Relaxed point defects in ErVO4 (I41/a)

Each is one defect in a periodic cell, named by the atoms that it adds and removes. Nearby atoms may have rearranged, and its site needn't be the most stable one. Unless it was free, the lattice is the bulk crystal's, which may come from another functional.

One interstitial C atom (CEr28O112V28), loosely relaxed in r2SCAN:
169
Lattice="0 -4.9893 -11.0588 -2.4947 12.4734 -5.5294 12.4734 -2.4947 5.5294" pbc="T T T"
V 0.012 6.255 -15.187
O -0.713 4.996 -14.24
O 1.775 4.955 -13.317
O -1.739 7.515 -13.338
Er -0.011 -1.251 -12.434
V 2.474 1.242 -12.441
Er 0.029 3.752 -12.399
Er 4.933 3.789 -12.432
V 2.494 6.256 -12.431
O 3.717 0.473 -11.525
O 1.204 1.988 -11.53
O -1.224 5.492 -11.51
O 3.76 5.528 -11.51
O 1.213 6.997 -11.539
O 3.766 -2.005 -10.571
O 1.201 -0.515 -10.568
O -1.21 2.977 -10.56
O 3.709 3.026 -10.564
O 8.791 2.957 -10.58
O 6.207 4.501 -10.567
O -1.194 7.996 -10.615
O 1.2 4.503 -10.546
Er -0.001 -3.743 -9.673
Er 5.005 -3.724 -9.671
V 2.493 -1.246 -9.674
Er 0.005 1.231 -9.662
Er 4.985 1.285 -9.708
V 7.494 3.738 -9.697
Er 4.987 6.25 -9.659
Er 0.001 6.257 -9.678
V 7.509 -1.206 -9.605
V 2.471 3.761 -9.632
Er 10.059 1.237 -9.494
O 3.258 -4.942 -8.768
O 1.747 -2.52 -8.768
O 6.773 -2.544 -8.783
O 3.234 0.033 -8.78
O 6.767 2.454 -8.801
O 8.241 4.997 -8.777
O 1.743 7.46 -8.763
O -1.767 9.968 -8.762
O 1.73 2.47 -8.743
O 3.24 5.038 -8.75
O 8.283 -0.077 -8.545
O 5.744 -4.955 -7.81
O 9.247 -2.551 -7.764
O 4.26 -2.511 -7.811
O 0.751 0.023 -7.807
O 5.722 0.043 -7.798
O -0.744 2.45 -7.8
O 4.243 2.486 -7.821
O 9.236 2.456 -7.77
O 0.756 5.013 -7.801
O 5.74 5.017 -7.813
O -0.75 7.441 -7.803
O 4.243 7.459 -7.797
O 0.729 10.01 -7.792
O 10.773 0.024 -7.737
V 9.971 -6.231 -6.9
Er 2.503 -3.721 -6.915
Er 7.481 -3.741 -6.896
V 9.97 -1.256 -6.87
V -0.007 -1.247 -6.91
V 4.992 -1.237 -6.897
Er 2.505 1.236 -6.906
Er 7.473 1.24 -6.875
V 0.02 3.722 -6.913
V 4.985 3.752 -6.907
V 9.988 3.753 -6.897
Er 2.492 6.248 -6.898
Er 7.477 6.243 -6.91
V -0.02 8.731 -6.895
V 4.986 8.737 -6.896
O 11.241 -7.009 -6.006
O 8.695 -5.481 -5.997
O 1.262 -1.99 -5.999
O 6.277 -1.983 -6.007
O 11.242 -2.011 -5.979
O 3.706 -0.505 -5.996
O 1.284 2.983 -6
O 6.257 2.989 -6.012
O 3.707 4.497 -6.004
O 8.692 4.494 -6.032
O 1.267 7.991 -6.001
O 6.257 7.991 -5.987
O -1.263 9.467 -5.953
O 3.702 9.481 -6.007
O 8.731 -0.504 -5.929
O 6.24 5.473 -5.066
O 8.684 6.998 -5.058
O 6.261 -4.471 -5.031
O 11.247 -4.503 -5.041
O 3.71 -2.987 -5.036
O 8.697 -3.004 -5.024
O 1.28 0.505 -5.046
O 6.266 0.495 -5.03
O 3.711 1.995 -5.047
O 8.705 1.991 -5.037
O 1.271 5.494 -5.042
O -1.298 6.972 -5.035
O 3.735 7 -5.027
O 1.282 10.489 -5.025
O -1.274 11.971 -5.027
V 0 1.264 -4.155
Er 7.463 3.726 -4.156
V 9.977 6.228 -4.199
Er 7.491 8.781 -4.159
V 4.982 -3.734 -4.132
V 9.98 -3.747 -4.135
Er 2.474 -1.254 -4.135
Er 7.477 -1.259 -4.124
V 4.976 1.236 -4.141
V 9.978 1.222 -4.15
Er 2.483 3.738 -4.141
V -0.01 6.238 -4.141
V 4.985 6.212 -4.138
Er 2.485 8.73 -4.139
O 9.266 4.89 -3.39
O 10.761 2.483 -3.25
O 4.237 9.941 -3.268
O 9.231 -5.02 -3.23
O 5.726 -2.46 -3.228
O 10.726 -2.473 -3.232
O 4.231 -0.039 -3.239
O 9.231 -0.032 -3.224
O 0.74 2.533 -3.242
O 5.723 2.498 -3.232
O 4.212 4.95 -3.25
O -0.757 4.963 -3.238
O 5.816 7.427 -3.187
O 0.733 7.523 -3.243
O 11.724 -5.021 -2.281
O 8.23 -2.464 -2.271
O 1.747 -0.032 -2.275
O 6.738 -0.034 -2.268
O 3.234 2.523 -2.276
O 8.237 2.524 -2.297
O 6.677 4.901 -2.325
O 1.723 4.96 -2.286
O 3.24 7.5 -2.284
O 8.198 7.708 -2.308
O 6.701 10.005 -2.301
V 7.231 6.411 -1.647
Er 4.978 -1.247 -1.373
Er 9.974 -1.237 -1.373
V 2.49 1.247 -1.375
V 7.477 1.26 -1.385
Er 10.059 3.627 -1.448
Er 4.979 3.737 -1.367
Er 9.986 8.727 -1.381
O 8.932 5.586 -1.069
O 11.196 -2.98 -0.483
O 3.768 0.503 -0.475
O 8.761 0.547 -0.472
O 1.207 1.987 -0.479
O 6.208 2.007 -0.484
O 11.221 1.97 -0.467
O 5.955 7.038 -0.547
C 8.268 5.869 -0.033
O 8.749 -1.965 0.466
O 6.209 -0.488 0.481
O 11.181 -0.488 0.489
O 8.778 3.101 0.48
O 6.198 4.485 0.555
V 7.48 -1.236 1.386
Er 9.966 1.268 1.398
O 11.738 -2.493 2.283
O 8.223 0.043 2.282
O 10.717 0.032 3.255

One interstitial S atom (Er10O40SV10, charge -2), loosely relaxed in r2SCAN:
61
Lattice="7.484 2.4947 -5.5294 -2.4947 7.484 -5.5294 7.484 2.4947 5.5294" pbc="T T T"
O 5.879 9.87 -7.89
O 4.285 7.421 -7.809
Er 7.471 6.22 -6.923
V 5.034 8.699 -6.926
O 6.315 7.997 -6.009
O 1.235 8.063 -6.037
O 3.793 9.463 -6.016
O 8.637 9.524 -5.926
O 5.728 5.481 -5.639
O 9.065 7.029 -5.363
O -1.253 6.896 -5.06
O 3.507 6.98 -5.068
O 1.232 5.543 -5
O 11.243 10.451 -5.044
V 4.931 6.274 -4.257
Er 2.486 3.815 -4.18
V 10.136 6.269 -4.235
V 9.968 11.235 -4.166
Er 7.539 3.614 -4.082
V 0.009 6.258 -4.061
Er 2.585 8.722 -4.087
Er 7.399 8.776 -4.089
S 7.124 6.137 -3.786
O 5.298 7.86 -3.417
O 4.335 4.958 -3.307
O 9.425 5 -3.299
O 0.758 7.616 -3.275
O 10.718 7.601 -3.309
O 5.757 2.458 -3.212
O -0.737 4.9 -3.245
O 9.204 10.027 -3.223
O 1.733 5.087 -2.358
O 13.234 7.422 -2.444
O 3.221 2.627 -2.256
O 6.675 10.039 -2.317
O 11.805 4.979 -2.164
O 3.128 7.515 -2.139
O 8.187 7.775 -2.118
O 6.968 4.509 -1.964
V 7.483 6.215 -1.507
V 2.474 1.309 -1.409
Er 5.061 3.738 -1.375
Er 9.991 3.82 -1.363
Er 4.948 8.74 -1.401
Er 9.949 8.781 -1.386
V 2.448 6.204 -1.257
V 12.493 6.339 -1.309
O 6.122 6.892 -0.668
O 11.025 6.959 -0.596
O 1.198 1.981 -0.452
O 3.861 5.481 -0.525
O 8.827 5.597 -0.54
O 13.772 5.493 -0.407
O 3.993 3.007 0.53
O 8.727 3.064 0.487
O 6.239 4.531 0.517
O 11.184 4.552 0.516
Er 5.018 6.247 1.339
V 7.481 3.812 1.438
O 6.699 2.574 2.33
O 8.275 5.106 2.301

One interstitial S atom (Er10O40SV10), loosely relaxed in r2SCAN:
61
Lattice="7.484 2.4947 -5.5294 -2.4947 7.484 -5.5294 7.484 2.4947 5.5294" pbc="T T T"
S 5.787 9.43 -7.817
O 4.194 7.121 -7.659
Er 7.556 6.192 -6.956
V 4.696 8.055 -6.344
O 1.349 7.981 -6.049
O 3.7 9.421 -5.97
O 8.756 9.507 -6.003
O 6.305 7.741 -5.82
O -1.161 7.019 -5.156
O 6.239 5.385 -5.056
O 8.718 7 -5.109
O 1.279 5.522 -4.975
O 3.816 7.026 -5.008
O 11.319 10.48 -5.001
Er 2.489 3.749 -4.151
Er 7.515 3.76 -4.193
V 10.007 6.242 -4.238
Er 7.55 8.773 -4.17
V 9.992 11.242 -4.185
V -0.024 6.277 -4.094
Er 2.485 8.759 -4.115
V 5.161 6.173 -3.977
O 5.707 2.562 -3.306
O -0.754 4.862 -3.292
O 9.254 5.022 -3.305
O 10.681 7.499 -3.277
O 0.789 7.616 -3.304
O 5.731 7.638 -3.261
O 4.163 4.983 -3.236
O 9.279 9.985 -3.243
O 6.483 5.319 -2.516
O 3.262 2.545 -2.283
O 1.719 4.993 -2.299
O 11.747 4.987 -2.289
O 3.269 7.526 -2.264
O 13.253 7.453 -2.301
O 8.149 7.565 -2.296
O 6.783 9.982 -2.306
O 7.791 3.46 -1.969
V 2.551 1.249 -1.387
Er 5.104 3.701 -1.42
Er 9.984 3.798 -1.378
V 2.519 6.235 -1.385
V 12.479 6.237 -1.363
V 7.42 6.29 -1.4
Er 9.843 8.597 -1.365
Er 5.008 8.767 -1.386
O 1.259 2.006 -0.492
O 3.796 5.468 -0.503
O 13.76 5.457 -0.485
O 8.743 5.582 -0.533
O 6.191 7.026 -0.466
O 11.186 6.998 -0.488
O 3.842 3.001 0.441
O 6.271 4.511 0.402
O 8.823 2.989 0.496
O 11.19 4.513 0.455
V 7.521 3.732 1.342
Er 4.989 6.18 1.373
O 8.256 5.011 2.245
O 6.765 2.488 2.263

One interstitial S atom (Er10O40SV10, charge +2), loosely relaxed in r2SCAN:
61
Lattice="7.484 2.4947 -5.5294 -2.4947 7.484 -5.5294 7.484 2.4947 5.5294" pbc="T T T"
S 4.935 9.215 -8.254
O 4.141 7.083 -7.61
Er 7.544 6.298 -7.005
V 4.632 8.125 -6.295
O 6.306 8.054 -6.052
O 1.319 7.935 -6.008
O 8.714 9.524 -5.997
O 3.698 9.509 -5.878
O 6.24 5.596 -5.095
O 8.659 7.016 -5.085
O -1.199 7.097 -5.08
O 1.314 5.445 -5.037
O 3.749 7.025 -5.006
O 11.207 10.524 -4.934
Er 7.641 4.042 -4.334
V 10.018 6.302 -4.262
V 0.058 6.28 -4.201
Er 7.454 8.741 -4.171
Er 2.494 3.729 -4.144
Er 2.444 8.793 -4.061
V 9.878 11.169 -4.088
V 5.043 6.186 -4.025
O -0.727 5.054 -3.255
O 9.353 5.059 -3.3
O 10.726 7.489 -3.263
O 9.201 9.853 -3.258
O 4.26 4.892 -3.216
O 0.754 7.513 -3.222
O 5.691 7.56 -3.247
O 5.939 2.386 -3.047
O 3.433 2.403 -2.403
O 8.197 3.012 -2.381
O 6.66 5.103 -2.398
O 1.809 4.959 -2.286
O 8.121 7.5 -2.32
O 13.283 7.495 -2.308
O 6.767 9.966 -2.274
O 11.798 4.962 -2.22
O 3.271 7.506 -2.243
V 2.59 1.233 -1.415
Er 10.033 3.811 -1.371
V 2.492 6.252 -1.357
V 7.424 6.255 -1.361
V 12.532 6.267 -1.355
Er 9.839 8.519 -1.387
Er 5.009 3.79 -1.312
Er 4.997 8.789 -1.343
O 1.348 2.122 -0.571
O 8.774 5.528 -0.549
O 11.248 6.994 -0.453
O 3.751 5.508 -0.415
O 13.813 5.556 -0.423
O 6.168 7.038 -0.447
O 3.831 3.003 0.427
O 6.265 4.547 0.442
O 8.802 3.05 0.495
O 11.24 4.522 0.486
V 7.51 3.758 1.378
Er 5.007 6.209 1.406
O 6.773 2.488 2.298
O 8.266 5.052 2.261

One interstitial S atom (Er10O40SV10, charge +4), loosely relaxed in r2SCAN:
61
Lattice="7.484 2.4947 -5.5294 -2.4947 7.484 -5.5294 7.484 2.4947 5.5294" pbc="T T T"
O 4.238 7.534 -7.773
O 5.788 9.956 -7.834
Er 7.468 6.17 -6.875
V 5.053 8.733 -6.856
O 8.966 9.166 -6.111
O 6.351 7.977 -5.964
O 3.797 9.576 -5.976
O 1.298 8.009 -5.931
S 9.919 8.36 -5.203
O 1.281 5.422 -5.076
O 3.793 7.05 -5.088
O 6.251 5.516 -4.971
O -1.189 7.043 -4.989
O 11.262 10.542 -4.99
O 9.057 7.103 -4.944
Er 2.426 3.556 -4.218
V 0.027 6.17 -4.172
Er 2.624 8.803 -4.209
Er 7.45 3.735 -4.102
V 5.018 6.325 -4.131
V 9.97 11.27 -4.103
Er 7.322 8.821 -3.979
V 10.352 5.96 -3.68
O 9.202 9.954 -3.258
O 5.661 2.641 -3.249
O 9.144 4.847 -3.174
O -0.749 4.976 -3.234
O 3.892 5.23 -3.176
O 5.698 7.588 -3.206
O 1.062 7.241 -3.1
O 10.868 7.486 -3.078
O 1.602 4.739 -2.41
O 11.543 5.058 -2.438
O 3.21 2.504 -2.269
O 6.569 5.045 -2.329
V 2.51 6.201 -2.328
O 8.231 7.471 -2.279
O 3.327 7.728 -2.309
O 13.21 7.607 -2.185
O 6.736 9.975 -2.185
Er 5.002 3.706 -1.39
Er 9.931 3.68 -1.364
V 7.422 6.242 -1.381
V 12.44 6.301 -1.394
Er 9.955 8.774 -1.356
V 2.491 1.275 -1.289
Er 4.999 8.833 -1.313
O 3.502 5.474 -0.732
O 8.673 5.403 -0.504
O 13.664 5.532 -0.49
O 6.193 7.048 -0.451
O 1.198 2.033 -0.42
O 11.211 6.969 -0.416
O 11.208 4.379 0.403
O 3.782 2.997 0.514
O 8.787 2.987 0.476
O 6.073 4.556 0.471
V 7.418 3.773 1.275
Er 5.08 6.342 1.464
O 8.126 4.982 2.24
O 6.719 2.584 2.299

One interstitial S atom (Er10O40SV10, charge +6), loosely relaxed in r2SCAN:
61
Lattice="7.484 2.4947 -5.5294 -2.4947 7.484 -5.5294 7.484 2.4947 5.5294" pbc="T T T"
O 5.957 8.054 -8.97
O 3.787 9.485 -8.988
S 4.947 8.847 -8.235
O 5.557 10.06 -7.696
O 4.338 7.871 -7.32
Er 7.513 6.285 -6.958
O 6.555 8.126 -6.127
O 8.941 9.663 -5.865
O 1.248 7.796 -5.778
O 3.732 9.522 -5.653
O -1.259 7.254 -5.252
V 5.081 8.482 -5.349
O 11.355 10.316 -5.337
O 6.196 5.603 -5.07
O 1.257 5.38 -5.024
O 3.936 7.01 -4.993
O 8.742 6.973 -5.042
O 6.128 10.224 -4.945
V 0.252 6.708 -4.622
V 9.913 10.885 -4.591
Er 7.483 3.961 -4.288
Er 2.466 3.685 -4.155
V 9.979 6.211 -4.115
Er 7.744 8.738 -4.076
V 5.077 6.077 -3.913
Er 2.411 8.829 -3.938
O 5.701 7.901 -3.622
O 4.292 4.695 -3.313
O 10.756 7.499 -3.252
O 9.534 9.917 -3.264
O 9.178 4.956 -3.212
O 0.683 7.494 -3.19
O 6.512 5.267 -2.496
O 3.413 7.321 -2.414
O 1.717 5.032 -2.285
O 13.158 7.69 -2.264
O 6.88 10.043 -2.304
O 3.345 2.397 -2.232
O 11.653 4.953 -2.214
O 8.28 7.557 -2.234
Er 5.032 8.84 -1.455
V 2.586 6.199 -1.396
V 7.49 6.275 -1.393
V 12.466 6.301 -1.425
V 2.491 1.28 -1.288
Er 5.009 3.637 -1.326
Er 9.942 3.765 -1.333
Er 10.073 8.645 -1.332
O 1.145 2.114 -0.59
O 3.821 5.33 -0.578
O 8.655 5.367 -0.482
O 11.193 6.966 -0.47
O 6.269 7.078 -0.513
O 13.653 5.539 -0.437
O 6.217 4.502 0.388
O 3.705 2.901 0.464
O 11.129 4.475 0.539
Er 4.991 6.08 1.203
V 7.43 3.79 1.398
O 8.165 5.096 2.228
O 6.635 2.685 2.448

One interstitial S atom (Er10O40SV10, charge -1, atomic moments summing to 1 μB), loosely relaxed in r2SCAN:
61
Lattice="7.484 2.4947 -5.5294 -2.4947 7.484 -5.5294 7.484 2.4947 5.5294" pbc="T T T"
S 5.755 9.448 -7.846
O 4.208 7.12 -7.659
Er 7.508 6.164 -6.919
V 4.708 8.056 -6.31
O 1.349 7.969 -6.043
O 3.702 9.438 -5.955
O 8.764 9.514 -6.015
O 6.344 7.769 -5.86
O -1.142 7.03 -5.168
O 6.267 5.374 -5.098
O 8.733 7.011 -5.093
O 1.283 5.512 -4.97
O 3.787 7.039 -5.04
O 11.318 10.472 -5.011
Er 7.473 3.818 -4.227
V 10.016 6.24 -4.232
Er 7.538 8.766 -4.16
V 9.989 11.233 -4.193
Er 2.493 3.747 -4.134
V -0.025 6.276 -4.1
Er 2.5 8.75 -4.122
V 5.142 6.177 -3.908
O 5.702 2.551 -3.313
O -0.753 4.861 -3.298
O 9.251 5.022 -3.302
O 10.702 7.486 -3.266
O 0.805 7.601 -3.299
O 5.756 7.726 -3.279
O 4.132 4.901 -3.23
O 9.288 9.976 -3.247
O 6.482 5.345 -2.492
O 3.271 2.524 -2.277
O 1.692 4.979 -2.274
O 11.744 4.974 -2.277
O 13.249 7.433 -2.33
O 3.294 7.493 -2.282
O 8.179 7.585 -2.273
O 6.779 10.007 -2.313
O 7.77 3.464 -1.995
V 2.554 1.247 -1.372
Er 5.098 3.711 -1.433
Er 9.972 3.796 -1.382
V 2.519 6.219 -1.39
V 12.488 6.235 -1.36
V 7.426 6.31 -1.395
Er 5.026 8.759 -1.412
Er 9.889 8.615 -1.347
O 1.271 2.021 -0.482
O 13.764 5.426 -0.501
O 3.789 5.461 -0.49
O 8.732 5.566 -0.534
O 6.196 7.043 -0.455
O 11.18 6.976 -0.493
O 3.839 2.988 0.44
O 6.262 4.526 0.399
O 8.806 2.982 0.489
O 11.178 4.501 0.46
V 7.508 3.743 1.338
Er 4.986 6.192 1.38
O 6.743 2.513 2.265
O 8.254 5.005 2.252

One interstitial S atom (Er10O40SV10, charge +1, atomic moments summing to 0.7 μB), loosely relaxed in r2SCAN:
61
Lattice="7.484 2.4947 -5.5294 -2.4947 7.484 -5.5294 7.484 2.4947 5.5294" pbc="T T T"
S 5.702 9.38 -7.843
O 4.172 7.122 -7.66
Er 7.555 6.211 -6.976
V 4.647 8.016 -6.309
O 1.327 7.962 -6.019
O 3.675 9.398 -5.97
O 8.745 9.527 -6.011
O 6.327 7.866 -5.921
O 6.218 5.47 -5.09
O -1.217 7.022 -5.073
O 8.696 7.003 -5.107
O 1.263 5.51 -4.993
O 3.819 7.007 -4.978
O 11.312 10.475 -5.009
Er 7.504 3.866 -4.246
V 9.997 6.246 -4.246
Er 7.546 8.79 -4.176
V 10.016 11.242 -4.162
Er 2.488 3.746 -4.145
V -0.015 6.263 -4.095
Er 2.464 8.76 -4.097
V 5.149 6.158 -3.941
O 5.796 2.536 -3.281
O -0.773 4.864 -3.304
O 9.266 5.015 -3.3
O 10.681 7.49 -3.279
O 5.739 7.621 -3.258
O 4.176 4.939 -3.217
O 0.76 7.585 -3.242
O 9.277 9.982 -3.243
O 6.518 5.253 -2.53
O 3.284 2.522 -2.298
O 1.715 5.004 -2.315
O 11.78 4.995 -2.285
O 3.278 7.515 -2.267
O 8.144 7.545 -2.319
O 13.253 7.471 -2.312
O 6.786 9.97 -2.279
O 7.873 3.369 -1.937
V 2.556 1.249 -1.382
Er 5.065 3.693 -1.406
Er 10.079 3.869 -1.352
V 2.51 6.24 -1.385
V 7.419 6.28 -1.414
V 12.491 6.265 -1.359
Er 9.816 8.581 -1.385
Er 5.002 8.777 -1.381
O 1.262 2.02 -0.501
O 3.775 5.46 -0.5
O 13.782 5.501 -0.481
O 8.737 5.569 -0.55
O 6.185 7.017 -0.49
O 11.18 7.004 -0.495
O 3.828 2.994 0.437
O 6.276 4.495 0.391
O 8.846 3.023 0.493
O 11.237 4.544 0.473
V 7.528 3.737 1.343
Er 4.984 6.158 1.355
O 6.779 2.474 2.248
O 8.257 5.02 2.247

One interstitial S atom (Er10O40SV10, charge +3, atomic moments summing to 0.9 μB), loosely relaxed in r2SCAN:
61
Lattice="7.484 2.4947 -5.5294 -2.4947 7.484 -5.5294 7.484 2.4947 5.5294" pbc="T T T"
O 4.228 7.535 -7.783
O 5.769 9.961 -7.816
Er 7.485 6.192 -6.892
V 5.037 8.731 -6.851
O 8.895 9.154 -6.053
O 1.282 8.002 -5.951
O 6.328 7.962 -5.958
O 3.775 9.571 -5.982
S 9.893 8.371 -5.166
O 1.27 5.428 -5.096
O 3.773 7.042 -5.105
O 6.282 5.507 -4.97
O -1.223 7.035 -4.99
O 11.239 10.537 -4.972
O 9.061 7.075 -4.933
Er 2.441 3.609 -4.206
V 0.031 6.196 -4.176
V 5.004 6.298 -4.156
Er 2.609 8.767 -4.196
Er 7.458 3.733 -4.116
V 9.955 11.277 -4.082
Er 7.296 8.795 -3.98
V 10.351 5.961 -3.7
O 5.674 2.647 -3.249
O 9.16 4.835 -3.189
O -0.738 4.984 -3.231
O 3.993 5.19 -3.202
O 0.984 7.304 -3.156
O 5.673 7.567 -3.206
O 9.176 9.971 -3.23
O 10.877 7.492 -3.1
O 1.641 4.712 -2.39
O 11.54 5.072 -2.435
O 3.232 2.492 -2.284
O 6.631 5.02 -2.302
O 8.238 7.464 -2.289
O 3.28 7.791 -2.271
V 2.515 6.217 -2.238
O 13.224 7.613 -2.2
O 6.713 9.963 -2.2
Er 5 3.73 -1.402
Er 9.946 3.67 -1.372
V 7.442 6.239 -1.367
V 12.453 6.306 -1.41
Er 9.953 8.773 -1.357
V 2.489 1.266 -1.318
Er 4.982 8.808 -1.321
O 3.533 5.493 -0.645
O 8.708 5.408 -0.502
O 13.668 5.529 -0.503
O 6.19 7.041 -0.459
O 1.213 2.036 -0.441
O 11.221 6.978 -0.438
O 11.206 4.39 0.411
O 3.797 2.989 0.511
O 8.781 2.97 0.464
O 6.092 4.566 0.46
V 7.426 3.771 1.269
Er 5.098 6.355 1.459
O 8.149 4.973 2.232
O 6.707 2.592 2.286

One interstitial S atom (Er10O40SV10, charge +5, atomic moments summing to 0.9 μB), loosely relaxed in r2SCAN:
61
Lattice="7.484 2.4947 -5.5294 -2.4947 7.484 -5.5294 7.484 2.4947 5.5294" pbc="T T T"
O 5.977 8.064 -8.995
O 3.796 9.488 -9.003
S 4.958 8.85 -8.258
O 5.569 10.051 -7.703
O 4.35 7.854 -7.364
Er 7.471 6.286 -6.911
O 6.58 8.132 -6.101
O 8.936 9.671 -5.866
O 1.245 7.793 -5.785
O 3.695 9.513 -5.68
V 5.025 8.436 -5.39
O -1.259 7.248 -5.274
O 11.358 10.316 -5.332
O 6.263 5.608 -5.06
O 1.252 5.385 -5.022
O 3.931 7.002 -5.008
O 8.782 6.99 -5.03
O 6.141 10.289 -4.971
V 0.245 6.713 -4.627
V 9.901 10.863 -4.595
Er 7.477 3.971 -4.299
Er 2.479 3.699 -4.128
V 9.992 6.215 -4.092
Er 7.7 8.73 -4.096
Er 2.414 8.826 -3.947
V 5.11 6.065 -3.847
O 5.666 7.912 -3.619
O 9.518 9.906 -3.264
O 4.224 4.708 -3.24
O 9.178 4.957 -3.204
O 0.671 7.509 -3.2
O 10.777 7.505 -3.231
O 6.551 5.177 -2.466
O 3.378 7.347 -2.396
O 1.681 5.046 -2.264
O 8.276 7.544 -2.251
O 13.159 7.685 -2.274
O 6.87 10.043 -2.313
O 3.354 2.385 -2.23
O 11.654 4.953 -2.215
Er 5.029 8.831 -1.475
V 2.58 6.194 -1.39
V 7.495 6.255 -1.406
V 12.469 6.301 -1.426
V 2.49 1.274 -1.292
Er 5.01 3.649 -1.333
Er 9.936 3.766 -1.323
Er 10.079 8.644 -1.325
O 1.165 2.12 -0.588
O 3.815 5.335 -0.559
O 8.674 5.391 -0.48
O 13.666 5.532 -0.458
O 11.196 6.959 -0.468
O 6.259 7.062 -0.544
O 6.226 4.511 0.384
O 3.707 2.908 0.478
O 11.143 4.486 0.546
Er 5.003 6.083 1.204
V 7.449 3.801 1.395
O 8.165 5.111 2.238
O 6.638 2.682 2.429
